Relaxed structures from a DFT study of the fcc Ir(111) / 3.5 O atoms per nm² / fcc Ir(111) junction

They can include metastable forms and reference structures, such as a clean host or a free molecule. Learned potentials proposed many of the starting structures, and made any amorphous part.

The stack (Ir89O2), relaxed in r2SCAN under constraints:
91
Lattice="8.1564 0 0 -4.0782 7.0637 0 0 0 34" pbc="T T F"
Ir 0 1.57 6.5
Ir 2.719 1.57 6.5
Ir 5.438 1.57 6.5
Ir -1.359 3.924 6.5
Ir 1.359 3.924 6.5
Ir 4.078 3.924 6.5
Ir -2.719 6.279 6.5
Ir 0 6.279 6.5
Ir 2.719 6.279 6.5
Ir 1.359 0.785 8.72
Ir 4.078 0.785 8.72
Ir 6.797 0.785 8.72
Ir 0 3.139 8.72
Ir 2.719 3.139 8.72
Ir 5.438 3.139 8.72
Ir -1.359 5.494 8.72
Ir 1.359 5.494 8.72
Ir 4.078 5.494 8.72
Ir 5.438 0 10.921
Ir -1.361 2.356 10.923
Ir 1.36 2.355 10.929
Ir 4.08 2.357 10.919
Ir -2.715 4.711 10.896
Ir -0.001 4.708 10.917
Ir 2.722 4.709 10.919
Ir -4.078 7.062 10.923
Ir -1.361 7.063 10.917
Ir -1.366 3.924 13.136
Ir 4.089 3.93 13.127
Ir -2.722 6.274 13.136
Ir -0.001 1.569 13.161
Ir 2.717 1.568 13.154
Ir 5.437 1.56 13.161
Ir 1.357 3.923 13.153
Ir 0.002 6.28 13.154
Ir 2.71 6.283 13.161
Ir 2.844 3.212 15.315
Ir 1.355 0.624 15.372
Ir 4.062 0.773 15.369
Ir 6.806 0.79 15.402
Ir 5.438 3.134 15.368
Ir -0.141 3.216 15.372
Ir -1.357 5.496 15.375
Ir 1.341 5.486 15.369
Ir 4.074 5.497 15.368
O 1.357 2.353 16.255
Ir -0.005 0.018 17.643
Ir -1.346 2.341 17.643
Ir 4.163 2.298 17.589
Ir -2.719 4.709 17.648
Ir 2.712 4.811 17.589
Ir 1.356 7.062 17.628
Ir -0.04 4.73 17.652
Ir -1.361 7.019 17.652
O 2.38 2.944 18.133
Ir 1.32 0.759 19.872
Ir 4.032 0.773 19.876
Ir 6.788 0.779 19.865
Ir -0.042 3.118 19.872
Ir 5.41 3.129 19.882
Ir -1.392 5.475 19.889
Ir 1.326 5.459 19.876
Ir 4.056 5.475 19.882
Ir 2.633 3.09 20.061
Ir 2.696 1.531 22.134
Ir -0.03 1.552 22.102
Ir 5.413 1.555 22.1
Ir -1.394 3.908 22.125
Ir 1.315 3.924 22.134
Ir 4.055 3.911 22.117
Ir -2.75 6.257 22.125
Ir -0.03 6.262 22.117
Ir 2.694 6.265 22.1
Ir 1.334 2.34 24.32
Ir 4.053 2.34 24.32
Ir 6.772 2.34 24.32
Ir -0.025 4.694 24.32
Ir 2.694 4.694 24.32
Ir 5.413 4.694 24.32
Ir -1.384 7.049 24.32
Ir 1.334 7.049 24.32
Ir 4.053 7.049 24.32
Ir 1.334 0.77 26.539
Ir 4.053 0.77 26.539
Ir 6.772 0.77 26.539
Ir -0.025 3.125 26.539
Ir 2.694 3.125 26.539
Ir 5.413 3.125 26.539
Ir -1.384 5.479 26.539
Ir 1.334 5.479 26.539
Ir 4.053 5.479 26.539

The stack (Ir89O2), relaxed in r2SCAN under constraints:
91
Lattice="8.1564 0 0 -4.0782 7.0637 0 0 0 34" pbc="T T F"
Ir 0 1.57 6.5
Ir 2.719 1.57 6.5
Ir 5.438 1.57 6.5
Ir -1.359 3.924 6.5
Ir 1.359 3.924 6.5
Ir 4.078 3.924 6.5
Ir -2.719 6.279 6.5
Ir 0 6.279 6.5
Ir 2.719 6.279 6.5
Ir 1.359 0.785 8.72
Ir 4.078 0.785 8.72
Ir 6.797 0.785 8.72
Ir 0 3.139 8.72
Ir 2.719 3.139 8.72
Ir 5.438 3.139 8.72
Ir -1.359 5.494 8.72
Ir 1.359 5.494 8.72
Ir 4.078 5.494 8.72
Ir 1.361 2.351 10.917
Ir 4.071 2.356 10.918
Ir 6.796 2.354 10.917
Ir -2.721 4.713 10.922
Ir -0.003 4.713 10.917
Ir 2.705 4.702 10.914
Ir -4.076 7.06 10.922
Ir -1.365 7.061 10.927
Ir 1.357 7.057 10.918
Ir 0.025 1.58 13.14
Ir 5.411 1.555 13.114
Ir -1.339 3.941 13.14
Ir 1.367 3.929 13.142
Ir 4.063 3.937 13.145
Ir 2.722 6.26 13.145
Ir 2.715 1.57 13.173
Ir -2.719 6.279 13.19
Ir -0.003 6.276 13.173
Ir 6.793 0.818 15.201
Ir 5.464 3.121 15.201
Ir 1.338 0.79 15.414
Ir 4.071 0.781 15.395
Ir 2.716 3.146 15.42
Ir 0.024 3.154 15.376
Ir -1.367 5.475 15.414
Ir 1.363 5.49 15.42
Ir 4.069 5.489 15.428
O 6.738 1.059 17.152
O 5.644 2.954 17.152
Ir 1.282 2.346 17.678
Ir 3.909 2.269 17.741
Ir -0.046 4.648 17.678
Ir 2.692 4.695 17.66
Ir -1.404 7.039 17.683
Ir 1.199 6.961 17.741
Ir -2.709 4.79 17.774
Ir -4.004 7.034 17.774
Ir -0.088 3.09 19.895
Ir 2.652 3.122 19.942
Ir 1.309 5.448 19.942
Ir 4.014 5.459 19.948
Ir 1.302 0.788 19.956
Ir 4.035 0.761 19.972
Ir 6.739 0.761 19.975
Ir 5.386 3.104 19.975
Ir -1.387 5.445 19.956
Ir -0.052 1.541 22.158
Ir 2.663 1.544 22.167
Ir 5.38 1.538 22.162
Ir -1.412 3.896 22.158
Ir 1.3 3.892 22.168
Ir 4.016 3.899 22.171
Ir -2.773 6.249 22.162
Ir -0.052 6.246 22.167
Ir 2.664 6.24 22.171
Ir 1.303 2.324 24.368
Ir 4.022 2.324 24.368
Ir 6.74 2.324 24.368
Ir -0.057 4.679 24.368
Ir 2.662 4.679 24.368
Ir 5.381 4.679 24.368
Ir -1.416 7.033 24.368
Ir 1.303 7.033 24.368
Ir 4.022 7.033 24.368
Ir 1.303 0.754 26.588
Ir 4.022 0.754 26.588
Ir 6.74 0.754 26.588
Ir -0.057 3.109 26.588
Ir 2.662 3.109 26.588
Ir 5.381 3.109 26.588
Ir -1.416 5.463 26.588
Ir 1.303 5.463 26.588
Ir 4.022 5.463 26.588

The stack (Ir89O2), relaxed in r2SCAN under constraints:
91
Lattice="8.1564 0 0 -4.0782 7.0637 0 0 0 34" pbc="T T F"
Ir 0 1.57 6.5
Ir 2.719 1.57 6.5
Ir 5.438 1.57 6.5
Ir -1.359 3.924 6.5
Ir 1.359 3.924 6.5
Ir 4.078 3.924 6.5
Ir -2.719 6.279 6.5
Ir 0 6.279 6.5
Ir 2.719 6.279 6.5
Ir 1.359 0.785 8.72
Ir 4.078 0.785 8.72
Ir 6.797 0.785 8.72
Ir 0 3.139 8.72
Ir 2.719 3.139 8.72
Ir 5.438 3.139 8.72
Ir -1.359 5.494 8.72
Ir 1.359 5.494 8.72
Ir 4.078 5.494 8.72
Ir 0.008 0.009 10.909
Ir 2.71 0.009 10.91
Ir 1.358 2.361 10.923
Ir 4.076 2.352 10.929
Ir 6.797 2.352 10.928
Ir -2.718 4.707 10.926
Ir -0.02 4.71 10.911
Ir 2.738 4.711 10.911
Ir 1.359 7.06 10.925
Ir 1.36 4.004 13.016
Ir -0.02 6.287 13.126
Ir 2.74 6.288 13.126
Ir 5.438 1.547 13.158
Ir 0.012 1.577 13.164
Ir 2.705 1.579 13.165
Ir -1.353 3.924 13.18
Ir 4.074 3.924 13.179
Ir -2.719 6.276 13.18
O 1.362 4.291 14.977
Ir 3.962 0.743 15.325
Ir 6.915 0.743 15.327
Ir 1.36 0.753 15.417
Ir 5.441 3.089 15.405
Ir -1.39 5.452 15.415
Ir 4.113 5.454 15.414
Ir -0.115 3.097 15.499
Ir 2.841 3.098 15.499
O 1.361 6.613 15.854
Ir 5.438 4.624 17.647
Ir -1.352 6.979 17.647
Ir 4.072 6.979 17.647
Ir 1.362 2.292 17.667
Ir 4.092 2.263 17.662
Ir 6.788 2.263 17.663
Ir -0.022 4.616 17.7
Ir 2.743 4.616 17.701
Ir 1.361 6.898 17.812
Ir 0 1.486 19.888
Ir 2.724 1.486 19.888
Ir 5.44 1.48 19.901
Ir -1.365 3.832 19.905
Ir 1.361 3.847 19.896
Ir 4.088 3.831 19.906
Ir -2.717 6.197 19.888
Ir -0.019 6.193 19.912
Ir 2.741 6.193 19.913
Ir 1.361 0.705 22.12
Ir 4.075 0.703 22.136
Ir 6.802 0.704 22.136
Ir 0.002 3.054 22.128
Ir 2.717 3.054 22.128
Ir 5.438 3.066 22.115
Ir -1.362 5.41 22.129
Ir 1.359 5.412 22.129
Ir 4.08 5.41 22.127
Ir 1.358 2.27 24.327
Ir 4.077 2.27 24.327
Ir 6.796 2.27 24.327
Ir -0.001 4.625 24.327
Ir 2.717 4.625 24.327
Ir 5.436 4.625 24.327
Ir -1.361 6.979 24.327
Ir 1.358 6.979 24.327
Ir 4.077 6.979 24.327
Ir -0.001 1.485 26.547
Ir 2.717 1.485 26.547
Ir 5.436 1.485 26.547
Ir -1.361 3.84 26.547
Ir 1.358 3.84 26.547
Ir 4.077 3.84 26.547
Ir -2.72 6.194 26.547
Ir -0.001 6.194 26.547
Ir 2.717 6.194 26.547

The stack (Ir88O2), relaxed in r2SCAN under constraints:
90
Lattice="8.1564 0 0 -4.0782 7.0637 0 0 0 34" pbc="T T F"
Ir 0 1.57 6.5
Ir 2.719 1.57 6.5
Ir 5.438 1.57 6.5
Ir -1.359 3.924 6.5
Ir 1.359 3.924 6.5
Ir 4.078 3.924 6.5
Ir -2.719 6.279 6.5
Ir 0 6.279 6.5
Ir 2.719 6.279 6.5
Ir 1.359 0.785 8.72
Ir 4.078 0.785 8.72
Ir 6.797 0.785 8.72
Ir 0 3.139 8.72
Ir 2.719 3.139 8.72
Ir 5.438 3.139 8.72
Ir -1.359 5.494 8.72
Ir 1.359 5.494 8.72
Ir 4.078 5.494 8.72
Ir -0.002 0.002 10.918
Ir 2.705 0.001 10.934
Ir 5.432 -0.001 10.913
Ir -1.358 2.356 10.917
Ir 1.368 2.351 10.915
Ir 4.08 2.354 10.915
Ir -2.717 4.708 10.918
Ir -0.004 4.71 10.917
Ir 2.716 4.706 10.918
Ir 2.715 1.57 13.135
Ir 5.427 1.58 13.144
Ir 1.346 3.914 13.148
Ir 4.073 3.921 13.144
Ir 2.722 6.264 13.136
Ir -0.002 1.574 13.152
Ir -1.364 3.926 13.165
Ir -2.718 6.278 13.154
Ir 0.001 6.273 13.159
Ir 6.746 0.755 15.257
Ir 1.411 5.473 15.292
Ir 1.367 0.795 15.393
Ir 4.05 0.789 15.368
Ir 0.01 3.127 15.396
Ir 2.724 3.13 15.381
Ir 5.414 3.136 15.402
Ir -1.361 5.515 15.39
Ir 4.1 5.484 15.372
O 6.472 0.563 17.211
O 1.629 5.422 17.2
Ir 2.779 0.037 17.606
Ir 1.367 2.368 17.604
Ir 4.022 2.422 17.599
Ir 5.393 4.714 17.606
Ir -1.408 2.477 17.686
Ir -0.073 4.733 17.678
Ir -3.955 7.001 17.663
Ir -0.018 1.587 19.824
Ir 2.738 1.606 19.797
Ir 5.425 1.585 19.84
Ir -1.36 3.948 19.835
Ir 1.379 3.958 19.83
Ir 4.053 3.957 19.802
Ir -2.713 6.285 19.822
Ir 0.036 6.32 19.834
Ir 2.724 6.282 19.861
Ir 1.36 0.805 22.053
Ir 4.076 0.809 22.053
Ir 6.795 0.802 22.053
Ir -0.002 3.163 22.061
Ir 2.718 3.161 22.051
Ir 5.431 3.165 22.057
Ir -1.359 5.516 22.058
Ir 1.355 5.514 22.058
Ir 4.078 5.517 22.057
Ir -0.004 0.022 24.252
Ir 2.715 0.022 24.252
Ir 5.434 0.022 24.252
Ir -1.363 2.376 24.252
Ir 1.356 2.376 24.252
Ir 4.074 2.376 24.252
Ir -2.723 4.731 24.252
Ir -0.004 4.731 24.252
Ir 2.715 4.731 24.252
Ir -0.004 1.591 26.472
Ir 2.715 1.591 26.472
Ir 5.434 1.591 26.472
Ir -1.363 3.946 26.472
Ir 1.356 3.946 26.472
Ir 4.074 3.946 26.472
Ir -2.723 6.3 26.472
Ir -0.004 6.3 26.472
Ir 2.715 6.3 26.472

The stack (Ir90O2), relaxed in r2SCAN under constraints:
92
Lattice="8.1564 0 0 -4.0782 7.0637 0 0 0 34" pbc="T T F"
Ir 0 1.57 6.5
Ir 2.719 1.57 6.5
Ir 5.438 1.57 6.5
Ir -1.359 3.924 6.5
Ir 1.359 3.924 6.5
Ir 4.078 3.924 6.5
Ir -2.719 6.279 6.5
Ir 0 6.279 6.5
Ir 2.719 6.279 6.5
Ir 1.359 0.785 8.72
Ir 4.078 0.785 8.72
Ir 6.797 0.785 8.72
Ir 0 3.139 8.72
Ir 2.719 3.139 8.72
Ir 5.438 3.139 8.72
Ir -1.359 5.494 8.72
Ir 1.359 5.494 8.72
Ir 4.078 5.494 8.72
Ir 2.726 0.004 10.917
Ir 5.428 0.003 10.918
Ir 4.076 2.344 10.918
Ir -1.354 2.357 10.939
Ir 1.359 2.359 10.928
Ir 0.004 4.707 10.928
Ir 2.716 4.708 10.884
Ir 5.437 4.709 10.919
Ir 4.078 7.063 10.919
Ir 1.373 3.932 13.147
Ir 4.059 3.895 13.09
Ir -2.677 6.303 13.126
Ir 2.684 6.276 13.09
Ir 0.002 1.569 13.185
Ir 2.716 1.56 13.179
Ir 5.434 1.568 13.165
Ir -1.359 3.927 13.185
Ir -0.01 6.281 13.179
Ir 4.062 5.484 15.111
Ir 6.787 0.579 15.336
Ir 0.172 3.239 15.343
Ir 5.254 3.234 15.336
Ir 1.342 0.779 15.454
Ir 4.069 0.78 15.478
Ir 2.715 3.126 15.451
Ir -1.373 5.482 15.454
Ir 1.345 5.497 15.451
O 6.794 2.353 16.141
O 4.082 5.496 17.066
Ir 2.729 0.006 17.729
Ir 5.455 0.007 17.753
Ir 1.374 2.352 17.755
Ir 4.093 2.367 17.753
Ir 0.005 4.724 17.755
Ir 0.011 0.206 17.871
Ir -2.535 4.615 17.871
Ir 2.548 4.61 17.864
Ir -1.342 2.365 18.096
Ir 2.73 1.568 20.028
Ir 4.079 3.922 20.022
Ir -2.715 6.282 20.041
Ir 0.003 6.289 20.028
Ir 2.717 6.28 20.022
Ir 5.397 1.546 20.08
Ir 0.035 1.573 20.116
Ir 1.347 3.917 20.059
Ir -1.339 3.954 20.116
Ir 1.37 0.782 22.289
Ir 4.072 0.781 22.29
Ir 6.798 0.786 22.287
Ir 0.003 3.141 22.322
Ir 2.715 3.142 22.278
Ir 5.439 3.14 22.287
Ir -1.357 5.505 22.289
Ir 1.36 5.49 22.278
Ir 4.074 5.491 22.267
Ir 0 0 24.487
Ir 2.719 0 24.487
Ir 5.438 0 24.487
Ir -1.359 2.355 24.487
Ir 1.359 2.355 24.487
Ir 4.078 2.355 24.487
Ir -2.719 4.709 24.487
Ir 0 4.709 24.487
Ir 2.719 4.709 24.487
Ir 0 1.57 26.707
Ir 2.719 1.57 26.707
Ir 5.438 1.57 26.707
Ir -1.359 3.924 26.707
Ir 1.359 3.924 26.707
Ir 4.078 3.924 26.707
Ir -2.719 6.279 26.707
Ir 0 6.279 26.707
Ir 2.719 6.279 26.707

The stack (Ir87O2), relaxed in r2SCAN under constraints:
89
Lattice="8.1564 0 0 -4.0782 7.0637 0 0 0 34" pbc="T T F"
Ir 0 1.57 6.5
Ir 2.719 1.57 6.5
Ir 5.438 1.57 6.5
Ir -1.359 3.924 6.5
Ir 1.359 3.924 6.5
Ir 4.078 3.924 6.5
Ir -2.719 6.279 6.5
Ir 0 6.279 6.5
Ir 2.719 6.279 6.5
Ir 1.359 0.785 8.72
Ir 4.078 0.785 8.72
Ir 6.797 0.785 8.72
Ir 0 3.139 8.72
Ir 2.719 3.139 8.72
Ir 5.438 3.139 8.72
Ir -1.359 5.494 8.72
Ir 1.359 5.494 8.72
Ir 4.078 5.494 8.72
Ir 0 0.003 10.923
Ir 2.716 0.007 10.924
Ir 5.434 0.002 10.922
Ir -1.361 2.356 10.918
Ir 1.355 2.354 10.92
Ir 4.079 2.353 10.92
Ir -2.719 4.711 10.922
Ir -0.002 4.711 10.922
Ir 2.718 4.709 10.916
Ir 0 1.562 13.131
Ir 2.716 1.557 13.127
Ir 5.432 1.562 13.13
Ir -1.361 3.928 13.14
Ir 1.355 3.923 13.15
Ir 4.078 3.923 13.151
Ir -2.723 6.276 13.162
Ir -0.001 6.276 13.161
Ir 2.716 6.273 13.159
Ir 2.716 3.096 15.32
Ir 1.404 5.439 15.338
Ir 4.029 5.436 15.34
Ir 1.334 0.813 15.382
Ir 4.099 0.814 15.382
Ir 6.795 0.79 15.357
Ir -0.006 3.143 15.36
Ir 5.441 3.14 15.357
Ir -1.362 5.472 15.378
O 1.489 5.291 17.263
O 3.94 5.285 17.263
Ir -0.01 1.65 17.553
Ir 2.715 1.634 17.566
Ir 5.439 1.652 17.554
Ir -1.36 3.953 17.558
Ir -2.692 6.38 17.639
Ir -0.035 6.381 17.639
Ir -1.361 2.417 19.717
Ir 1.377 2.464 19.716
Ir 4.054 2.461 19.717
Ir -0.02 0.068 19.774
Ir 2.714 0.081 19.763
Ir 5.448 0.07 19.776
Ir -2.722 4.778 19.779
Ir -0.006 4.777 19.78
Ir 2.715 4.795 19.801
Ir 1.359 0.867 21.987
Ir 4.072 0.867 21.986
Ir 6.794 0.862 21.985
Ir -0.003 3.209 21.98
Ir 2.716 3.222 21.976
Ir 5.435 3.209 21.98
Ir -1.363 5.565 22
Ir 1.36 5.565 21.988
Ir 4.07 5.565 21.987
Ir -0.002 1.648 24.18
Ir 2.716 1.648 24.18
Ir 5.435 1.648 24.18
Ir -1.362 4.002 24.18
Ir 1.357 4.002 24.18
Ir 4.076 4.002 24.18
Ir -2.721 6.357 24.18
Ir -0.002 6.357 24.18
Ir 2.716 6.357 24.18
Ir -0.002 0.078 26.4
Ir 2.716 0.078 26.4
Ir 5.435 0.078 26.4
Ir -1.362 2.433 26.4
Ir 1.357 2.433 26.4
Ir 4.076 2.433 26.4
Ir -2.721 4.787 26.4
Ir -0.002 4.787 26.4
Ir 2.716 4.787 26.4

One of the parted halves (Ir53O2), relaxed in r2SCAN with the first 18 atoms held:
55
Lattice="8.1564 0 0 -4.0782 7.0637 0 0 0 34" pbc="T T F"
Ir -0.005 0.041 24.338
Ir 2.714 0.041 24.338
Ir 5.432 0.041 24.338
Ir -1.365 2.395 24.338
Ir 1.354 2.395 24.338
Ir 4.073 2.395 24.338
Ir -2.724 4.75 24.338
Ir -0.005 4.75 24.338
Ir 2.713 4.75 24.338
Ir -0.005 1.61 26.558
Ir 2.714 1.61 26.558
Ir 5.432 1.61 26.558
Ir -1.365 3.965 26.558
Ir 1.354 3.965 26.558
Ir 4.073 3.965 26.558
Ir -2.724 6.32 26.558
Ir -0.005 6.32 26.558
Ir 2.713 6.32 26.558
O 1.352 2.544 14.39
O -2.722 6.27 14.443
Ir -0.064 3.212 15.487
Ir 2.769 3.21 15.49
Ir 3.995 5.549 15.455
Ir -1.282 5.555 15.457
Ir 4.153 0.845 15.565
Ir 6.713 0.847 15.565
Ir 5.431 3.13 15.552
Ir 1.357 5.602 15.561
Ir 0.028 0.038 17.667
Ir 2.682 0.04 17.668
Ir -1.325 2.399 17.692
Ir 1.356 2.378 17.72
Ir 4.034 2.399 17.692
Ir -2.722 4.774 17.717
Ir -0.011 4.753 17.68
Ir 2.722 4.754 17.682
Ir 5.434 0.044 17.751
Ir -0.009 1.603 19.891
Ir 2.718 1.603 19.893
Ir 5.433 1.611 19.901
Ir -1.359 3.966 19.905
Ir 1.356 3.957 19.939
Ir 4.069 3.966 19.904
Ir -2.723 6.321 19.915
Ir -0.001 6.308 19.909
Ir 2.712 6.309 19.909
Ir 1.355 0.824 22.139
Ir 4.071 0.827 22.137
Ir 6.793 0.828 22.138
Ir -0.008 3.177 22.14
Ir 2.718 3.177 22.14
Ir 5.434 3.179 22.14
Ir -1.37 5.533 22.145
Ir 1.354 5.535 22.118
Ir 4.079 5.535 22.145

One of the parted halves (Ir36O), relaxed in r2SCAN with the first 18 atoms held:
37
Lattice="8.1564 0 0 -4.0782 7.0637 0 0 0 34" pbc="T T F"
Ir 0 1.57 6.5
Ir 2.719 1.57 6.5
Ir 5.438 1.57 6.5
Ir -1.359 3.924 6.5
Ir 1.359 3.924 6.5
Ir 4.078 3.924 6.5
Ir -2.719 6.279 6.5
Ir 0 6.279 6.5
Ir 2.719 6.279 6.5
Ir 1.359 0.785 8.72
Ir 4.078 0.785 8.72
Ir 6.797 0.785 8.72
Ir 0 3.139 8.72
Ir 2.719 3.139 8.72
Ir 5.438 3.139 8.72
Ir -1.359 5.494 8.72
Ir 1.359 5.494 8.72
Ir 4.078 5.494 8.72
Ir -1.361 2.364 10.914
Ir 1.357 2.353 10.9
Ir 4.078 2.351 10.901
Ir -2.717 4.709 10.896
Ir -0.006 4.709 10.896
Ir 2.716 4.71 10.901
Ir -4.071 7.056 10.914
Ir -1.362 7.057 10.897
Ir 1.348 7.056 10.915
Ir 0.004 1.571 13.072
Ir 2.716 1.605 13.081
Ir 5.429 1.573 13.074
Ir 1.389 3.902 13.081
Ir 4.045 3.904 13.083
Ir 2.718 6.268 13.074
Ir -1.36 3.867 13.154
Ir -2.768 6.306 13.154
Ir 0.045 6.304 13.157
O -1.362 5.491 14.383

One of the parted halves (Ir44O2), relaxed in r2SCAN with the first 18 atoms held:
46
Lattice="8.1564 0 0 -4.0782 7.0637 0 0 0 34" pbc="T T F"
Ir 0 1.57 6.5
Ir 2.719 1.57 6.5
Ir 5.438 1.57 6.5
Ir -1.359 3.924 6.5
Ir 1.359 3.924 6.5
Ir 4.078 3.924 6.5
Ir -2.719 6.279 6.5
Ir 0 6.279 6.5
Ir 2.719 6.279 6.5
Ir 1.359 0.785 8.72
Ir 4.078 0.785 8.72
Ir 6.797 0.785 8.72
Ir 0 3.139 8.72
Ir 2.719 3.139 8.72
Ir 5.438 3.139 8.72
Ir -1.359 5.494 8.72
Ir 1.359 5.494 8.72
Ir 4.078 5.494 8.72
Ir 5.439 0.003 10.929
Ir 4.067 2.347 10.893
Ir 1.352 2.354 10.938
Ir 6.784 2.354 10.921
Ir -0.006 4.705 10.925
Ir 2.722 4.708 10.929
Ir 5.431 4.697 10.921
Ir -1.363 7.056 10.938
Ir 4.076 7.062 10.921
Ir 2.701 1.558 13.112
Ir -1.363 3.921 13.09
Ir -0.017 6.311 13.15
Ir 2.736 6.288 13.122
Ir 0.013 1.538 13.171
Ir 5.44 1.562 13.159
Ir 1.38 3.891 13.15
Ir 4.074 3.928 13.158
Ir -2.739 6.305 13.171
Ir -0.027 3.214 15.275
Ir 5.491 3.169 15.276
Ir -1.307 5.432 15.275
Ir 1.307 5.463 15.289
Ir 4.125 0.748 15.354
Ir 6.762 0.862 15.388
Ir 2.712 3.2 15.355
Ir 4.131 5.425 15.387
O 4.017 7.027 16.399
O 2.858 1.651 16.465

One of the parted halves (Ir36), relaxed in r2SCAN with the first 18 atoms held:
36
Lattice="8.1564 0 0 -4.0782 7.0637 0 0 0 34" pbc="T T F"
Ir 0 1.57 6.5
Ir 2.719 1.57 6.5
Ir 5.438 1.57 6.5
Ir -1.359 3.924 6.5
Ir 1.359 3.924 6.5
Ir 4.078 3.924 6.5
Ir -2.719 6.279 6.5
Ir 0 6.279 6.5
Ir 2.719 6.279 6.5
Ir 1.359 0.785 8.72
Ir 4.078 0.785 8.72
Ir 6.797 0.785 8.72
Ir 0 3.139 8.72
Ir 2.719 3.139 8.72
Ir 5.438 3.139 8.72
Ir -1.359 5.494 8.72
Ir 1.359 5.494 8.72
Ir 4.078 5.494 8.72
Ir 1.356 2.353 10.905
Ir 4.075 2.353 10.905
Ir 6.794 2.353 10.905
Ir -0.003 4.708 10.905
Ir 2.716 4.708 10.905
Ir 5.435 4.707 10.905
Ir -1.362 7.062 10.905
Ir 1.357 7.062 10.905
Ir 4.075 7.062 10.905
Ir -0.003 1.567 13.081
Ir 2.715 1.568 13.082
Ir 5.434 1.567 13.082
Ir -1.363 3.923 13.082
Ir 1.355 3.921 13.082
Ir 4.075 3.922 13.082
Ir -2.723 6.276 13.082
Ir -0.003 6.277 13.082
Ir 2.715 6.277 13.082

One of the parted halves (Ir53O2), relaxed in r2SCAN with the first 18 atoms held:
55
Lattice="8.1564 0 0 -4.0782 7.0637 0 0 0 34" pbc="T T F"
Ir -0.005 0.041 24.338
Ir 2.714 0.041 24.338
Ir 5.432 0.041 24.338
Ir -1.365 2.395 24.338
Ir 1.354 2.395 24.338
Ir 4.073 2.395 24.338
Ir -2.724 4.75 24.338
Ir -0.005 4.75 24.338
Ir 2.713 4.75 24.338
Ir -0.005 1.61 26.558
Ir 2.714 1.61 26.558
Ir 5.432 1.61 26.558
Ir -1.365 3.965 26.558
Ir 1.354 3.965 26.558
Ir 4.073 3.965 26.558
Ir -2.724 6.32 26.558
Ir -0.005 6.32 26.558
Ir 2.713 6.32 26.558
O -0.041 1.634 14.449
O -1.231 7.025 14.388
Ir 6.767 0.749 15.457
Ir 4.127 0.857 15.49
Ir 0.057 3.242 15.458
Ir -1.362 5.468 15.488
Ir 2.775 3.24 15.566
Ir 5.392 3.202 15.552
Ir 1.418 5.502 15.563
Ir 4.056 5.456 15.565
Ir 2.702 0.05 17.721
Ir 5.443 0.046 17.684
Ir 0.012 0.07 17.668
Ir -1.34 2.384 17.719
Ir 1.341 2.368 17.669
Ir 4.06 2.359 17.693
Ir -0.004 4.742 17.681
Ir -2.699 4.781 17.692
Ir 2.72 4.749 17.752
Ir -0.002 1.61 19.915
Ir 2.71 1.618 19.894
Ir 5.433 1.606 19.905
Ir -1.359 3.969 19.905
Ir 1.348 3.974 19.909
Ir 4.076 3.965 19.902
Ir -2.731 6.321 19.892
Ir -0.01 6.325 19.94
Ir 2.705 6.323 19.91
Ir 1.354 0.827 22.14
Ir 4.073 0.831 22.141
Ir 6.796 0.831 22.146
Ir -0.009 3.176 22.145
Ir 2.714 3.178 22.137
Ir 5.433 3.181 22.141
Ir -1.368 5.533 22.14
Ir 1.355 5.534 22.119
Ir 4.077 5.534 22.138

One of the parted halves (Ir36O), relaxed in r2SCAN with the first 18 atoms held:
37
Lattice="8.1564 0 0 -4.0782 7.0637 0 0 0 34" pbc="T T F"
Ir 0 1.57 6.5
Ir 2.719 1.57 6.5
Ir 5.438 1.57 6.5
Ir -1.359 3.924 6.5
Ir 1.359 3.924 6.5
Ir 4.078 3.924 6.5
Ir -2.719 6.279 6.5
Ir 0 6.279 6.5
Ir 2.719 6.279 6.5
Ir 1.359 0.785 8.72
Ir 4.078 0.785 8.72
Ir 6.797 0.785 8.72
Ir 0 3.139 8.72
Ir 2.719 3.139 8.72
Ir 5.438 3.139 8.72
Ir -1.359 5.494 8.72
Ir 1.359 5.494 8.72
Ir 4.078 5.494 8.72
Ir 5.436 0.01 10.914
Ir 1.357 2.356 10.9
Ir 4.081 2.356 10.896
Ir 6.792 2.356 10.896
Ir -0.011 4.703 10.914
Ir 2.727 4.703 10.914
Ir 5.436 4.704 10.896
Ir -1.359 7.061 10.9
Ir 4.077 7.063 10.899
Ir 0.031 1.55 13.081
Ir 2.687 1.551 13.082
Ir 1.36 3.915 13.073
Ir -2.721 6.316 13.081
Ir -0.008 6.284 13.073
Ir 2.724 6.282 13.072
Ir 5.439 1.514 13.154
Ir -1.314 3.951 13.155
Ir 4.03 3.953 13.154
O 5.436 3.138 14.381

One of the parted halves (Ir53O), relaxed in r2SCAN with the first 18 atoms held:
54
Lattice="8.1564 0 0 -4.0782 7.0637 0 0 0 34" pbc="T T F"
Ir -0.005 0.041 24.338
Ir 2.714 0.041 24.338
Ir 5.432 0.041 24.338
Ir -1.365 2.395 24.338
Ir 1.354 2.395 24.338
Ir 4.073 2.395 24.338
Ir -2.724 4.75 24.338
Ir -0.005 4.75 24.338
Ir 2.713 4.75 24.338
Ir -0.005 1.61 26.558
Ir 2.714 1.61 26.558
Ir 5.432 1.61 26.558
Ir -1.365 3.965 26.558
Ir 1.354 3.965 26.558
Ir 4.073 3.965 26.558
Ir -2.724 6.32 26.558
Ir -0.005 6.32 26.558
Ir 2.713 6.32 26.558
O -0.064 1.649 14.432
Ir 6.749 0.76 15.445
Ir 0.037 3.256 15.445
Ir 5.394 3.205 15.537
Ir 1.363 5.533 15.548
Ir 4.128 0.82 15.571
Ir 2.781 3.217 15.564
Ir -1.33 5.491 15.571
Ir 4.076 5.462 15.565
Ir 5.46 0.038 17.698
Ir 0.02 0.07 17.665
Ir 2.696 0.052 17.674
Ir -1.338 2.382 17.715
Ir 1.344 2.363 17.665
Ir 4.061 2.371 17.699
Ir 0.012 4.73 17.699
Ir -2.706 4.775 17.701
Ir 2.714 4.752 17.738
Ir -0.001 1.61 19.915
Ir 2.71 1.615 19.897
Ir 5.435 1.601 19.901
Ir -1.354 3.97 19.902
Ir 1.352 3.971 19.905
Ir 4.074 3.965 19.912
Ir -2.729 6.322 19.897
Ir -0.017 6.329 19.929
Ir 2.709 6.321 19.905
Ir 1.354 0.827 22.139
Ir 4.074 0.833 22.136
Ir 6.796 0.83 22.145
Ir -0.005 3.177 22.146
Ir 2.714 3.178 22.144
Ir 5.432 3.182 22.138
Ir -1.369 5.533 22.136
Ir 1.356 5.534 22.112
Ir 4.077 5.536 22.144
